Relaxed structures from a DFT study of these cases:
- a top Cu atom (originally bonded to 4 Cl) carrying 1 PMe3 on CuCl2(001)
- the reaction Cu(PMe3)* + PMe3(g) → Cu(PMe3)2* at a top Cu atom (originally bonded to 4 Cl) on CuCl2(001)
- the reaction Cu(PMe3)2* + 2 Cl* → Cu vacancy + CuCl2(PMe3)2(g) at a top Cu atom (originally bonded to 4 Cl) on CuCl2(001)
- the reaction Cu* + 2 Cl* → Cu vacancy + CuCl2(g) at a top Cu atom (originally bonded to 4 Cl) on CuCl2(001)
- the reaction Cu* + 2 Cl* + 2 PMe3(g) → Cu vacancy + CuCl2(PMe3)2(g) at a top Cu atom (originally bonded to 4 Cl) on CuCl2(001)
- the etch reaction CuCl2(s) + 2 PMe3(g) → CuCl2(PMe3)2(g) of bulk CuCl2 (C2/m)
- a top Cu atom (originally bonded to 4 Cl) carrying 2 PMe3 on CuCl2(001)

They can include metastable forms and reference structures, such as a clean host or a free molecule. Learned potentials proposed many of the starting structures, and made any amorphous part.

A slab (C6Cl60Cu30H18P2, net moment 28 μB), relaxed in r2SCAN+rVV10 with the first 30 atoms held:
116
Lattice="13.0369 0 0 -2.5868 12.7777 0 0 0 27.5" pbc="T T F"
Cl 9.778 0.508 6
Cl 6.129 1.36 6
Cl 2.48 2.212 6.001
Cl 11.868 3.064 6
Cl 8.219 3.916 6
Cl 4.57 4.767 6.001
Cl 0.921 5.619 6
Cl 10.309 6.471 6
Cl 6.66 7.323 6.001
Cl 3.011 8.175 6
Cl -0.638 9.027 6
Cl 8.75 9.879 6
Cl 5.101 10.73 6
Cl 1.452 11.582 6
Cl -2.197 12.434 6.001
Cu 4.473 0.582 7.36
Cu 0.824 1.434 7.36
Cu 10.212 2.286 7.36
Cu 6.563 3.138 7.36
Cu 2.914 3.989 7.36
Cu -0.735 4.841 7.36
Cu 8.653 5.693 7.36
Cu 5.004 6.545 7.36
Cu 1.355 7.397 7.36
Cu 10.743 8.249 7.36
Cu 7.094 9.1 7.36
Cu 3.445 9.952 7.36
Cu -0.204 10.804 7.36
Cu 9.184 11.656 7.36
Cu 5.535 12.508 7.36
Cl 12.204 0.657 8.721
Cl 8.558 1.506 8.719
Cl 4.902 2.363 8.714
Cl 1.256 3.212 8.72
Cl 10.645 4.064 8.72
Cl 6.997 4.914 8.717
Cl 3.343 5.767 8.714
Cl -0.3 6.619 8.719
Cl 9.087 7.472 8.718
Cl 5.447 8.315 8.725
Cl 1.791 9.174 8.721
Cl -1.864 10.03 8.715
Cl 7.529 10.88 8.717
Cl 3.882 11.728 8.721
Cl 0.225 12.586 8.714
Cl 4.841 0.278 11.655
Cl 10.585 1.998 11.748
Cl 6.985 2.764 11.697
Cl -0.361 4.538 11.727
Cl 8.979 5.438 11.742
Cl 11.18 7.923 11.709
Cl 0.162 10.501 11.664
Cl 1.191 1.121 11.757
Cl 3.289 3.658 11.779
Cl 5.375 6.101 11.805
Cl 1.809 7.04 11.753
Cl 3.931 9.578 11.782
Cl 9.565 11.344 11.826
Cl 5.998 12.159 11.779
Cl 7.563 8.839 11.881
Cu 7.108 4.757 12.832
Cu 9.257 7.403 12.846
Cu 5.271 2.045 13.005
Cu 2.195 8.87 13.016
Cu -1.492 9.742 13.019
Cu 4.277 11.417 13.029
Cu 0.586 12.292 13.007
Cu 12.583 0.351 13.142
Cu 8.936 1.206 13.099
Cu 1.635 2.899 13.118
Cu 11.018 3.776 13.091
Cu 0.108 6.312 13.076
Cu 3.802 5.421 13.202
Cu 7.935 10.515 13.278
Cl 2.501 10.742 14.281
Cl 3.646 1.253 14.413
Cl 5.76 3.748 14.428
Cl 7.679 6.48 14.379
Cl 0.599 8.079 14.45
Cl -1.019 11.484 14.426
Cl 7.3 0.372 14.462
Cl -0.013 2.134 14.495
Cl 9.388 2.978 14.477
Cl 2.08 4.665 14.496
Cl 11.523 5.514 14.465
Cl 9.984 8.91 14.453
Cl 8.359 12.369 14.538
Cl 4.283 6.988 14.841
Cl 6.484 9.775 14.947
Cu 6.341 7.607 15.947
H 9.787 6.415 16.134
H 7.707 4.376 16.308
H 2.92 8.925 16.355
H 3.949 10.357 16.477
C 3.579 9.486 17.013
C 9.523 6.748 17.134
H 9.772 7.806 17.217
C 7.491 4.713 17.321
P 7.755 6.504 17.435
H 6.453 4.465 17.544
P 4.97 8.465 17.52
H 3.439 6.678 17.81
H 10.095 6.176 17.868
H 3.032 9.807 17.904
H 8.153 4.198 18.021
H 6.191 10.426 18.068
C 4.165 7.145 18.477
C 5.829 9.586 18.664
H 4.864 6.377 18.801
C 7.715 6.79 19.246
H 6.675 9.12 19.156
H 3.648 7.561 19.344
H 5.128 9.955 19.416
H 8.193 7.741 19.476
H 8.297 5.995 19.717
H 6.713 6.784 19.667

A slab (C6Cl60Cu30H18P2), relaxed in r2SCAN+rVV10 with the first 30 atoms held:
116
Lattice="13.0369 0 0 -2.5868 12.7777 0 0 0 27.5" pbc="T T F"
Cl 9.778 0.508 6
Cl 6.129 1.36 6
Cl 2.48 2.212 6.001
Cl 11.868 3.064 6
Cl 8.219 3.916 6
Cl 4.57 4.767 6.001
Cl 0.921 5.619 6
Cl 10.309 6.471 6
Cl 6.66 7.323 6.001
Cl 3.011 8.175 6
Cl -0.638 9.027 6
Cl 8.75 9.879 6
Cl 5.101 10.73 6
Cl 1.452 11.582 6
Cl -2.197 12.434 6.001
Cu 4.473 0.582 7.36
Cu 0.824 1.434 7.36
Cu 10.212 2.286 7.36
Cu 6.563 3.138 7.36
Cu 2.914 3.989 7.36
Cu -0.735 4.841 7.36
Cu 8.653 5.693 7.36
Cu 5.004 6.545 7.36
Cu 1.355 7.397 7.36
Cu 10.743 8.249 7.36
Cu 7.094 9.1 7.36
Cu 3.445 9.952 7.36
Cu -0.204 10.804 7.36
Cu 9.184 11.656 7.36
Cu 5.535 12.508 7.36
Cl 12.208 0.656 8.722
Cl 8.56 1.506 8.721
Cl 4.904 2.355 8.717
Cl 1.26 3.209 8.719
Cl 10.65 4.059 8.72
Cl 7.005 4.913 8.717
Cl 3.341 5.768 8.71
Cl -0.3 6.617 8.72
Cl 9.086 7.471 8.716
Cl 5.441 8.312 8.721
Cl 1.788 9.169 8.72
Cl -1.859 10.027 8.715
Cl 7.53 10.886 8.712
Cl 3.887 11.73 8.723
Cl 0.233 12.579 8.721
Cl 4.936 0.222 11.745
Cl 7.018 2.741 11.721
Cl -0.301 4.498 11.717
Cl 9.077 5.376 11.744
Cl 5.433 6.003 11.66
Cl 1.857 7.031 11.722
Cl 11.193 7.931 11.704
Cl 7.664 8.846 11.728
Cl 0.263 10.464 11.721
Cl 1.288 1.078 11.766
Cl 10.648 1.971 11.76
Cl 3.358 3.576 11.754
Cl 3.96 9.591 11.775
Cl 9.671 11.346 11.789
Cl 6.042 12.158 11.786
Cu 7.164 4.732 12.823
Cu 9.262 7.382 12.803
Cu 2.279 8.82 13.048
Cu -1.429 9.72 13.044
Cu 12.662 0.346 13.126
Cu 9.014 1.175 13.133
Cu 5.355 2.01 13.081
Cu 1.704 2.859 13.111
Cu 11.068 3.767 13.082
Cu 3.859 5.388 13.077
Cu 0.165 6.279 13.051
Cu 7.994 10.516 13.15
Cu 4.416 11.34 13.123
Cu 0.678 12.238 13.081
Cl 7.601 6.533 14.231
Cl 2.169 4.653 14.445
Cl 0.611 8.061 14.413
Cl 9.983 8.912 14.441
Cl 2.69 10.604 14.437
Cl 7.383 0.353 14.501
Cl 3.737 1.202 14.482
Cl 0.072 2.106 14.498
Cl 9.457 2.965 14.49
Cl 5.824 3.752 14.467
Cl 11.585 5.496 14.451
Cl -0.934 11.431 14.474
Cl 8.44 12.338 14.496
Cl 4.272 7.092 14.57
Cl 6.446 9.823 14.696
Cu 6.129 7.676 15.824
H 9.85 6.98 16.123
H 2.577 8.698 16.212
H 9.129 5.385 16.352
H 4.527 10.849 16.443
C 9.317 6.347 16.827
H 2.74 7.22 17.155
C 2.909 8.296 17.165
P 7.757 7.117 17.327
P 4.668 8.646 17.406
H 8.85 9.225 17.44
C 4.798 10.455 17.421
H 5.822 10.764 17.631
H 9.927 6.201 17.723
H 7.064 4.958 18.044
H 2.342 8.761 17.975
C 8.338 8.613 18.186
H 4.121 10.855 18.179
C 7.199 5.906 18.568
H 7.52 9.201 18.598
H 6.261 6.173 19.039
H 9.04 8.353 18.981
C 4.817 8.232 19.185
H 7.969 5.777 19.331
H 4.479 7.211 19.354
H 5.826 8.347 19.573
H 4.154 8.906 19.732

A slab (C6Cl60Cu30H18P2, net moment 28 μB), relaxed in r2SCAN+rVV10 with the first 30 atoms held:
116
Lattice="13.0369 0 0 -2.5868 12.7777 0 0 0 27.5" pbc="T T F"
Cl 9.778 0.508 6
Cl 6.129 1.36 6
Cl 2.48 2.212 6.001
Cl 11.868 3.064 6
Cl 8.219 3.916 6
Cl 4.57 4.767 6.001
Cl 0.921 5.619 6
Cl 10.309 6.471 6
Cl 6.66 7.323 6.001
Cl 3.011 8.175 6
Cl -0.638 9.027 6
Cl 8.75 9.879 6
Cl 5.101 10.73 6
Cl 1.452 11.582 6
Cl -2.197 12.434 6.001
Cu 4.473 0.582 7.36
Cu 0.824 1.434 7.36
Cu 10.212 2.286 7.36
Cu 6.563 3.138 7.36
Cu 2.914 3.989 7.36
Cu -0.735 4.841 7.36
Cu 8.653 5.693 7.36
Cu 5.004 6.545 7.36
Cu 1.355 7.397 7.36
Cu 10.743 8.249 7.36
Cu 7.094 9.1 7.36
Cu 3.445 9.952 7.36
Cu -0.204 10.804 7.36
Cu 9.184 11.656 7.36
Cu 5.535 12.508 7.36
Cl 12.204 0.659 8.719
Cl 8.561 1.503 8.721
Cl 4.906 2.361 8.718
Cl 1.254 3.215 8.717
Cl 10.643 4.064 8.719
Cl 7.002 4.909 8.718
Cl 3.344 5.769 8.716
Cl -0.307 6.622 8.715
Cl 9.085 7.471 8.718
Cl 5.445 8.316 8.726
Cl 1.788 9.178 8.716
Cl -1.863 10.029 8.717
Cl 7.53 10.879 8.718
Cl 3.882 11.73 8.72
Cl 0.227 12.586 8.716
Cl 4.883 0.207 11.712
Cl 1.213 1.106 11.721
Cl 7.034 2.635 11.738
Cl 3.315 3.62 11.715
Cl -0.412 4.522 11.711
Cl 1.683 7.077 11.679
Cl 3.815 9.648 11.741
Cl 0.166 10.495 11.681
Cl 10.578 1.958 11.752
Cl 8.901 5.443 11.781
Cl 5.51 6.022 11.75
Cl 11.07 7.932 11.752
Cl 9.572 11.353 11.765
Cl 5.996 12.092 11.832
Cl 7.558 8.808 11.901
Cu 7.086 4.741 12.869
Cu 5.291 2.01 13.035
Cu 3.733 5.473 13.005
Cu 9.199 7.338 12.99
Cu -1.488 9.74 13.015
Cu 12.578 0.374 13.072
Cu 8.882 1.207 13.088
Cu 1.642 2.893 13.058
Cu 10.992 3.747 13.091
Cu 0.058 6.3 13.059
Cu 4.244 11.384 13.093
Cu 0.632 12.239 13.051
Cu 2.308 8.725 13.159
Cu 7.9 10.587 13.164
Cl 3.982 7.249 14.327
Cl 3.661 1.23 14.428
Cl 5.73 3.802 14.395
Cl 2.063 4.668 14.395
Cl 0.485 8.076 14.433
Cl -1.003 11.458 14.44
Cl 7.304 0.344 14.505
Cl 0.004 2.125 14.453
Cl 9.344 2.978 14.459
Cl 11.481 5.491 14.456
Cl 9.909 8.993 14.455
Cl 2.617 10.599 14.482
Cl 8.399 12.373 14.501
Cl 7.95 6.452 14.742
Cl 6.559 9.795 14.883
H 5.26 5.992 16.113
Cu 7.737 8.401 16.202
H 4.227 8.896 16.198
H 11.388 7.771 16.291
H 10.428 10.619 16.544
C 5.491 6.104 17.17
H 10.613 6.501 17.232
C 4.494 8.863 17.25
C 10.945 7.539 17.256
H 6.327 5.449 17.42
P 5.951 7.82 17.507
P 9.528 8.622 17.588
H 4.722 9.876 17.583
C 10.156 10.328 17.556
H 4.612 5.834 17.761
H 3.657 8.46 17.824
H 9.377 11.004 17.908
H -1.345 7.668 18.042
H -2.005 10.412 18.204
C 6.08 7.845 19.324
C 9.312 8.357 19.38
H 9.05 7.32 19.584
H 6.838 7.152 19.681
H 5.111 7.542 19.727
H 6.305 8.849 19.684
H 8.544 9.01 19.787
H 10.26 8.578 19.874

A slab (C6Cl60Cu30H18P2, net moment 2 μB), relaxed in r2SCAN+rVV10 with the first 30 atoms held:
116
Lattice="13.0369 0 0 -2.5868 12.7777 0 0 0 27.5" pbc="T T F"
Cl 9.778 0.508 6
Cl 6.129 1.36 6
Cl 2.48 2.212 6.001
Cl 11.868 3.064 6
Cl 8.219 3.916 6
Cl 4.57 4.767 6.001
Cl 0.921 5.619 6
Cl 10.309 6.471 6
Cl 6.66 7.323 6.001
Cl 3.011 8.175 6
Cl -0.638 9.027 6
Cl 8.75 9.879 6
Cl 5.101 10.73 6
Cl 1.452 11.582 6
Cl -2.197 12.434 6.001
Cu 4.473 0.582 7.36
Cu 0.824 1.434 7.36
Cu 10.212 2.286 7.36
Cu 6.563 3.138 7.36
Cu 2.914 3.989 7.36
Cu -0.735 4.841 7.36
Cu 8.653 5.693 7.36
Cu 5.004 6.545 7.36
Cu 1.355 7.397 7.36
Cu 10.743 8.249 7.36
Cu 7.094 9.1 7.36
Cu 3.445 9.952 7.36
Cu -0.204 10.804 7.36
Cu 9.184 11.656 7.36
Cu 5.535 12.508 7.36
Cl 12.203 0.659 8.718
Cl 8.56 1.498 8.721
Cl 4.907 2.359 8.718
Cl 1.254 3.208 8.717
Cl 10.646 4.068 8.719
Cl 7.002 4.903 8.718
Cl 3.351 5.77 8.718
Cl -0.304 6.619 8.716
Cl 9.091 7.474 8.718
Cl 5.448 8.312 8.726
Cl 1.793 9.173 8.716
Cl -1.862 10.028 8.716
Cl 7.532 10.877 8.717
Cl 3.883 11.728 8.721
Cl 0.231 12.583 8.715
Cl 4.948 0.195 11.715
Cl 1.279 1.08 11.725
Cl 10.632 1.934 11.743
Cl 7.085 2.645 11.75
Cl 3.373 3.597 11.721
Cl -0.346 4.495 11.71
Cl 1.751 7.042 11.682
Cl 11.141 7.915 11.731
Cl 0.241 10.474 11.681
Cl 9.637 11.328 11.746
Cl 8.96 5.412 11.769
Cl 5.558 6.015 11.775
Cl 3.897 9.613 11.752
Cl 6.043 12.083 11.827
Cl 7.631 8.78 11.869
Cu 7.156 4.734 12.9
Cu 5.356 1.991 13.049
Cu 3.782 5.447 13.02
Cu 9.268 7.311 12.967
Cu -1.424 9.71 13.002
Cu 0.692 12.228 13.045
Cu 12.635 0.336 13.065
Cu 8.951 1.19 13.092
Cu 1.7 2.876 13.055
Cu 11.056 3.709 13.09
Cu 0.127 6.271 13.059
Cu 7.961 10.562 13.135
Cu 4.305 11.353 13.097
Cu 2.372 8.699 13.161
Cl 3.728 1.199 14.436
Cl 0.061 2.091 14.444
Cl 5.794 3.775 14.42
Cl 2.111 4.634 14.407
Cl 11.54 5.467 14.445
Cl 4.021 7.219 14.357
Cl 0.542 8.047 14.428
Cl 9.964 8.969 14.435
Cl -0.942 11.427 14.428
Cl 7.366 0.32 14.501
Cl 9.42 2.944 14.469
Cl 2.683 10.576 14.484
Cl 8.458 12.341 14.489
Cl 8.008 6.415 14.716
Cl 6.614 9.753 14.844
H 5.343 5.986 16.119
Cu 7.812 8.394 16.179
H 4.296 8.901 16.189
H 11.46 7.75 16.26
H 10.492 10.6 16.533
C 5.564 6.112 17.176
H 10.693 6.475 17.203
C 11.021 7.515 17.226
C 4.573 8.879 17.239
H 6.395 5.459 17.445
P 6.025 7.831 17.497
C 10.226 10.3 17.545
P 9.604 8.593 17.568
H 4.808 9.895 17.558
H 4.678 5.853 17.762
H 3.739 8.487 17.827
H 9.445 10.972 17.905
H -1.265 7.646 18.009
H -1.933 10.384 18.189
C 6.16 7.868 19.314
C 9.393 8.313 19.358
H 9.128 7.275 19.553
H 6.913 7.173 19.673
H 5.189 7.573 19.72
H 6.391 8.873 19.667
H 10.344 8.527 19.849
H 8.63 8.966 19.775

A slab (C6Cl60Cu30H18P2, net moment 30 μB), relaxed in r2SCAN+rVV10 with the first 30 atoms held:
116
Lattice="13.0369 0 0 -2.5868 12.7777 0 0 0 27.5" pbc="T T F"
Cl 9.778 0.508 6
Cl 6.129 1.36 6
Cl 2.48 2.212 6.001
Cl 11.868 3.064 6
Cl 8.219 3.916 6
Cl 4.57 4.767 6.001
Cl 0.921 5.619 6
Cl 10.309 6.471 6
Cl 6.66 7.323 6.001
Cl 3.011 8.175 6
Cl -0.638 9.027 6
Cl 8.75 9.879 6
Cl 5.101 10.73 6
Cl 1.452 11.582 6
Cl -2.197 12.434 6.001
Cu 4.473 0.582 7.36
Cu 0.824 1.434 7.36
Cu 10.212 2.286 7.36
Cu 6.563 3.138 7.36
Cu 2.914 3.989 7.36
Cu -0.735 4.841 7.36
Cu 8.653 5.693 7.36
Cu 5.004 6.545 7.36
Cu 1.355 7.397 7.36
Cu 10.743 8.249 7.36
Cu 7.094 9.1 7.36
Cu 3.445 9.952 7.36
Cu -0.204 10.804 7.36
Cu 9.184 11.656 7.36
Cu 5.535 12.508 7.36
Cl 12.205 0.659 8.719
Cl 8.553 1.509 8.719
Cl 4.903 2.361 8.717
Cl 1.259 3.21 8.723
Cl 10.646 4.063 8.72
Cl 6.993 4.917 8.717
Cl 3.348 5.765 8.719
Cl -0.298 6.616 8.722
Cl 9.09 7.469 8.714
Cl 5.446 8.316 8.723
Cl 1.79 9.172 8.721
Cl -1.862 10.029 8.716
Cl 7.521 10.889 8.708
Cl 3.878 11.73 8.719
Cl 0.227 12.584 8.717
Cl 4.836 0.29 11.695
Cl 10.576 1.974 11.723
Cl 6.921 2.84 11.719
Cl 8.967 5.422 11.723
Cl 11.201 7.908 11.723
Cl 7.678 8.802 11.653
Cl 0.173 10.504 11.696
Cl 9.611 11.364 11.741
Cl 5.946 12.137 11.732
Cl 1.208 1.144 11.776
Cl -0.386 4.523 11.768
Cl 1.77 7.001 11.812
Cl 3.838 9.572 11.756
Cl 3.283 3.7 11.863
Cl 5.315 6.197 11.924
Cu 9.263 7.401 12.835
Cu 7.069 4.825 12.852
Cu 5.23 2.081 13.03
Cu -1.467 9.722 13.05
Cu 4.261 11.364 13.04
Cu 12.581 0.337 13.113
Cu 8.932 1.161 13.065
Cu 10.975 3.756 13.091
Cu 0.04 6.299 13.125
Cu 2.178 8.819 13.081
Cu 7.954 10.476 13.072
Cu 0.596 12.284 13.05
Cu 1.61 2.908 13.164
Cu 3.737 5.488 13.313
Cl 7.275 0.366 14.423
Cl 7.732 6.519 14.375
Cl 9.935 8.93 14.432
Cl 2.528 10.665 14.358
Cl -1.027 11.479 14.444
Cl 3.655 1.243 14.462
Cl -0.05 2.092 14.504
Cl 9.373 2.906 14.456
Cl 5.729 3.797 14.461
Cl 11.418 5.507 14.484
Cl 0.52 8.074 14.479
Cl 6.311 9.712 14.499
Cl 8.333 12.287 14.454
Cl 2.019 4.645 14.577
Cl 4.114 7.064 14.982
Cu 6.261 7.728 15.858
H 7.604 4.198 16.16
H 4.813 11.143 16.248
H 8.984 5.194 16.622
H 3.501 10.062 16.73
C 8.033 4.788 16.965
C 4.43 10.525 17.056
H 5.015 4.711 17.166
H 7.445 10.74 17.169
P 6.909 6.129 17.438
P 5.621 9.244 17.5
H 8.197 4.149 17.837
H 4.241 11.145 17.937
C 5.435 5.242 18.023
C 7.078 10.189 18.038
H 4.674 5.926 18.392
H 7.875 9.538 18.39
H 8.787 7.058 18.6
H 3.828 8.23 18.718
H 5.702 4.524 18.801
H 6.805 10.896 18.824
C 7.796 6.73 18.921
C 4.806 8.614 19.012
H 7.308 7.557 19.425
H 5.35 7.822 19.518
H 7.918 5.904 19.626
H 4.657 9.443 19.708

A slab (C6Cl60Cu30H18P2, net moment 28 μB), relaxed in r2SCAN+rVV10 with the first 30 atoms held:
116
Lattice="13.0369 0 0 -2.5868 12.7777 0 0 0 27.5" pbc="T T F"
Cl 9.778 0.508 6
Cl 6.129 1.36 6
Cl 2.48 2.212 6.001
Cl 11.868 3.064 6
Cl 8.219 3.916 6
Cl 4.57 4.767 6.001
Cl 0.921 5.619 6
Cl 10.309 6.471 6
Cl 6.66 7.323 6.001
Cl 3.011 8.175 6
Cl -0.638 9.027 6
Cl 8.75 9.879 6
Cl 5.101 10.73 6
Cl 1.452 11.582 6
Cl -2.197 12.434 6.001
Cu 4.473 0.582 7.36
Cu 0.824 1.434 7.36
Cu 10.212 2.286 7.36
Cu 6.563 3.138 7.36
Cu 2.914 3.989 7.36
Cu -0.735 4.841 7.36
Cu 8.653 5.693 7.36
Cu 5.004 6.545 7.36
Cu 1.355 7.397 7.36
Cu 10.743 8.249 7.36
Cu 7.094 9.1 7.36
Cu 3.445 9.952 7.36
Cu -0.204 10.804 7.36
Cu 9.184 11.656 7.36
Cu 5.535 12.508 7.36
Cl 12.191 0.671 8.705
Cl 8.555 1.504 8.716
Cl 4.903 2.359 8.718
Cl 1.257 3.214 8.719
Cl 10.635 4.071 8.716
Cl 6.994 4.913 8.721
Cl 3.353 5.764 8.724
Cl -0.294 6.614 8.718
Cl 9.082 7.476 8.719
Cl 5.443 8.318 8.725
Cl 1.796 9.169 8.725
Cl -1.86 10.028 8.707
Cl 7.528 10.879 8.722
Cl 3.882 11.726 8.725
Cl 0.229 12.582 8.719
Cl 9.8 11.349 11.543
Cl 11.317 7.898 11.622
Cl 1.254 1.14 11.693
Cl 10.503 2.023 11.734
Cl 7.001 2.606 11.674
Cl 4.89 0.184 11.766
Cl 3.286 3.709 11.816
Cl -0.434 4.543 11.763
Cl 8.75 5.599 11.843
Cl 0.258 10.479 11.752
Cl 5.892 12.125 11.764
Cl 1.763 7.037 11.863
Cl 7.346 8.861 11.897
Cl 3.85 9.569 11.915
Cl 5.339 6.261 12.03
Cu 9.21 7.722 12.427
Cu 7.77 10.928 12.5
Cu 6.847 4.689 12.574
Cu 12.626 0.285 13.003
Cu -1.472 9.715 13.004
Cu 8.877 1.238 13.113
Cu 5.272 2.024 13.052
Cu 1.582 2.885 13.081
Cu 10.946 3.781 13.123
Cu -0.042 6.354 13.098
Cu 4.146 11.433 13.12
Cu 0.603 12.259 13.106
Cu 2.194 8.801 13.243
Cu 3.651 5.457 13.292
Cl 8.27 12.294 14.247
Cl 9.864 8.961 14.284
Cl -0.087 2.047 14.406
Cl 5.721 3.821 14.372
H 6.89 6.776 14.358
Cl -1.077 11.493 14.426
Cl 7.305 0.356 14.511
Cl 3.635 1.256 14.462
Cl 9.309 3.003 14.481
Cl 1.916 4.597 14.513
Cl 11.379 5.544 14.48
Cl 0.407 8.121 14.489
H 5.743 9.197 14.618
Cl 2.612 10.606 14.587
Cl 3.875 7.088 14.869
H 8.455 7.085 15.161
H 7.313 9.805 15.215
C 7.425 6.755 15.31
C 6.333 9.42 15.508
H 7.418 5.747 15.72
H 5.81 10.149 16.126
P 6.592 7.893 16.428
H 1.235 6.476 16.566
H 2.9 3.979 16.917
Cu 4.731 6.976 17.277
H 8.638 8.727 17.342
C 1.367 6.72 17.619
H 1.392 7.803 17.727
Cl 5.886 5.223 17.82
C 7.734 8.287 17.768
Cl 4.028 8.935 17.921
C 2.786 4.231 17.971
P 2.922 6.018 18.198
H 0.54 6.299 18.195
H 1.802 3.903 18.312
H 7.982 7.374 18.307
H 7.259 8.997 18.445
H 3.569 3.733 18.538
C 2.992 6.282 19.984
H 2.983 7.351 20.188
H 3.914 5.848 20.37
H 2.135 5.803 20.462
